Relaxed point defects in BeSnAsP (Cc)

Each is one defect in a periodic cell, named by the atoms that it adds and removes. Nearby atoms may have rearranged, and its site needn't be the most stable one. Unless it was free, the lattice is the bulk crystal's, which may come from another functional.

Zr in place of one Sn atom (As12Be12P12Sn11Zr), loosely relaxed in r2SCAN:
48
Lattice="-3.8721 -7.7935 5.5333 3.8721 -7.7935 -5.5333 7.8281 -3.8967 5.5293" pbc="T T T"
Sn 5.935 -8.792 -2.757
Be 1.942 -8.725 -2.764
Zr 2.079 -4.939 -2.786
P 4.137 -12.47 -1.378
As 3.734 -8.964 -1.38
Be 3.899 -10.782 -0.008
Sn 0.086 -10.699 0.015
Sn 7.891 -10.689 -0.008
Be 0.004 -6.904 -0.004
Sn 3.996 -6.78 0.016
Sn 0.12 -2.902 -0.002
P 10.004 -10.962 1.348
P 6.118 -14.799 1.392
As 1.799 -14.406 1.376
P 2.204 -10.897 1.389
As 5.689 -10.509 1.38
P 6.104 -7.005 1.388
As 1.789 -6.611 1.384
P 2.217 -3.103 1.398
Be 5.877 -16.486 2.765
Sn 5.974 -12.694 2.766
Be 1.976 -12.587 2.754
Sn 2.054 -8.792 2.773
Be 5.843 -8.699 2.758
Sn -1.831 -4.912 2.763
Sn 5.962 -4.898 2.769
Be 1.961 -4.798 2.759
As 7.671 -16.776 4.148
As 3.765 -12.859 4.131
As 7.68 -8.971 4.118
As 3.757 -5.08 4.14
P 4.17 -16.366 4.155
P 0.291 -12.458 4.187
P 8.071 -12.494 4.155
As -0.146 -8.961 4.155
P 4.154 -8.581 4.154
Be 7.844 -18.61 5.503
Be 3.918 -14.666 5.506
Sn 4.028 -10.684 5.544
Be 3.937 -6.889 5.522
Sn 0.141 -6.78 5.541
Be 0.047 -10.763 5.551
As 5.708 -14.413 6.923
P 6.14 -10.914 6.916
As 1.835 -10.501 6.929
As 5.742 -6.631 6.904
Be 5.894 -12.59 8.288
P 4.207 -12.491 9.668

Zr in place of one Sn atom (As12Be12P12Sn11Zr, charge +2), loosely relaxed in r2SCAN:
48
Lattice="-3.8721 -7.7935 5.5333 3.8721 -7.7935 -5.5333 7.8281 -3.8967 5.5293" pbc="T T T"
Be 1.951 -8.861 -2.784
Sn 5.873 -8.839 -2.71
P 4.108 -12.478 -1.321
As 3.667 -9.006 -1.35
Sn 0.22 -2.931 -0.119
Be 3.819 -10.8 0.021
Sn 7.84 -10.717 -0.008
Sn 0.036 -10.617 -0.007
Sn 3.895 -6.794 -0.009
Be 0.012 -7.252 0.27
P 6.004 -6.936 1.33
P 6.102 -14.796 1.423
P 9.905 -11.091 1.394
As 5.653 -10.479 1.392
As 1.755 -6.612 1.436
P 2.211 -3.132 1.422
As 1.729 -14.423 1.453
P 2.094 -10.913 1.468
Zr -0.878 -12.776 2.117
Be 5.972 -8.629 2.647
Sn 5.897 -12.671 2.744
Be 5.817 -16.464 2.805
Sn -1.84 -4.932 2.823
Sn 5.921 -4.867 2.776
Be 1.926 -4.796 2.8
Be 1.958 -12.612 2.856
Sn 2.095 -8.786 2.865
Be -1.964 -8.668 2.857
As 8.335 -8.408 3.218
P 8.028 -12.45 4.107
As 7.589 -16.782 4.233
P 4.116 -16.379 4.183
As 3.75 -12.852 4.172
As -0.148 -8.952 4.208
P 4.282 -8.573 4.164
As 3.731 -5.101 4.152
P 0.265 -12.437 4.285
Be 3.823 -14.668 5.504
Sn 4.007 -10.666 5.547
Be 3.93 -6.91 5.526
Be 7.761 -18.658 5.591
Be 0.057 -10.728 5.616
Sn 0.102 -6.773 5.597
As 5.788 -6.739 6.833
P 6.078 -10.947 6.963
As 1.843 -10.461 6.963
As 5.437 -14.384 7.091
P 4.162 -12.43 9.702

Zr in place of one Sn atom (As12Be12P12Sn11Zr, charge -2), loosely relaxed in r2SCAN:
48
Lattice="-3.8721 -7.7935 5.5333 3.8721 -7.7935 -5.5333 7.8281 -3.8967 5.5293" pbc="T T T"
Zr 2.058 -4.939 -2.79
Sn 5.919 -8.798 -2.746
P 4.147 -12.455 -1.367
As 3.693 -8.974 -1.373
Be 3.885 -10.778 -0.004
Sn 0.086 -10.669 0.004
Sn 7.886 -10.703 -0.012
Sn 0.093 -2.909 0.016
Sn 4 -6.783 0.053
P 10.03 -10.946 1.335
P 6.122 -14.814 1.395
As 1.751 -14.394 1.385
P 2.214 -10.907 1.4
As 5.658 -10.491 1.378
P 6.159 -7.03 1.41
As 1.74 -6.605 1.389
P 2.225 -3.122 1.41
Be 5.858 -16.488 2.766
Sn 5.959 -12.685 2.764
Be 1.946 -12.583 2.767
Be 9.75 -12.582 2.757
Sn 2.055 -8.79 2.784
Be 5.868 -8.705 2.78
Sn -1.845 -4.905 2.78
Sn 5.964 -4.91 2.774
Be 1.95 -4.805 2.756
As 3.733 -12.881 4.126
P 8.066 -12.432 4.139
As 7.688 -9.006 4.148
As 3.73 -5.128 4.124
As 7.64 -16.794 4.15
P 4.172 -16.345 4.153
P 0.257 -12.46 4.201
As -0.164 -8.984 4.159
P 4.173 -8.564 4.16
Be 7.838 -18.61 5.493
Be 3.92 -14.666 5.503
Be 7.804 -10.799 5.533
Sn 4.02 -10.69 5.548
Be 3.924 -6.897 5.525
Be 0.029 -10.774 5.555
Sn 0.114 -6.784 5.557
As 5.689 -14.415 6.912
P 6.148 -10.923 6.936
As 1.797 -10.492 6.932
As 5.683 -6.599 6.926
Be 5.882 -12.599 8.286
P 4.214 -12.478 9.675

Zr in place of one Sn atom (As12Be12P12Sn11Zr, charge -1, atomic moments summing to 0.5 μB), loosely relaxed in r2SCAN:
48
Lattice="-3.8721 -7.7935 5.5333 3.8721 -7.7935 -5.5333 7.8281 -3.8967 5.5293" pbc="T T T"
Sn 5.927 -8.795 -2.758
Zr 2.068 -4.946 -2.783
P 4.143 -12.467 -1.373
As 3.719 -8.97 -1.376
Be 3.894 -10.783 -0.007
Sn 0.085 -10.682 0.006
Sn 7.895 -10.698 -0.008
Sn 4.004 -6.779 0.026
Sn 0.103 -2.91 0.003
P 10.02 -10.954 1.341
P 6.119 -14.804 1.393
As 1.776 -14.401 1.38
P 2.208 -10.902 1.39
As 5.678 -10.504 1.377
P 6.132 -7.02 1.398
As 1.769 -6.614 1.383
P 2.22 -3.114 1.4
Be 5.869 -16.486 2.766
Sn 5.969 -12.688 2.769
Be 1.96 -12.585 2.761
Be 9.763 -12.6 2.76
Sn 2.058 -8.797 2.779
Be 5.861 -8.706 2.771
Sn -1.837 -4.906 2.769
Sn 5.964 -4.908 2.772
Be 1.957 -4.805 2.753
As 7.658 -16.785 4.148
As 3.749 -12.874 4.127
P 8.075 -12.46 4.145
As 7.682 -8.992 4.136
As 3.744 -5.102 4.13
P 4.168 -16.36 4.152
P 0.276 -12.461 4.192
As -0.152 -8.973 4.156
P 4.166 -8.573 4.157
Be 7.841 -18.611 5.497
Be 3.922 -14.669 5.505
Be 7.817 -10.8 5.528
Sn 4.025 -10.691 5.539
Be 3.931 -6.893 5.522
Sn 0.126 -6.784 5.55
Be 0.042 -10.772 5.552
As 5.701 -14.417 6.918
P 6.141 -10.918 6.928
As 1.82 -10.498 6.932
As 5.714 -6.612 6.915
Be 5.888 -12.597 8.286
P 4.21 -12.487 9.671
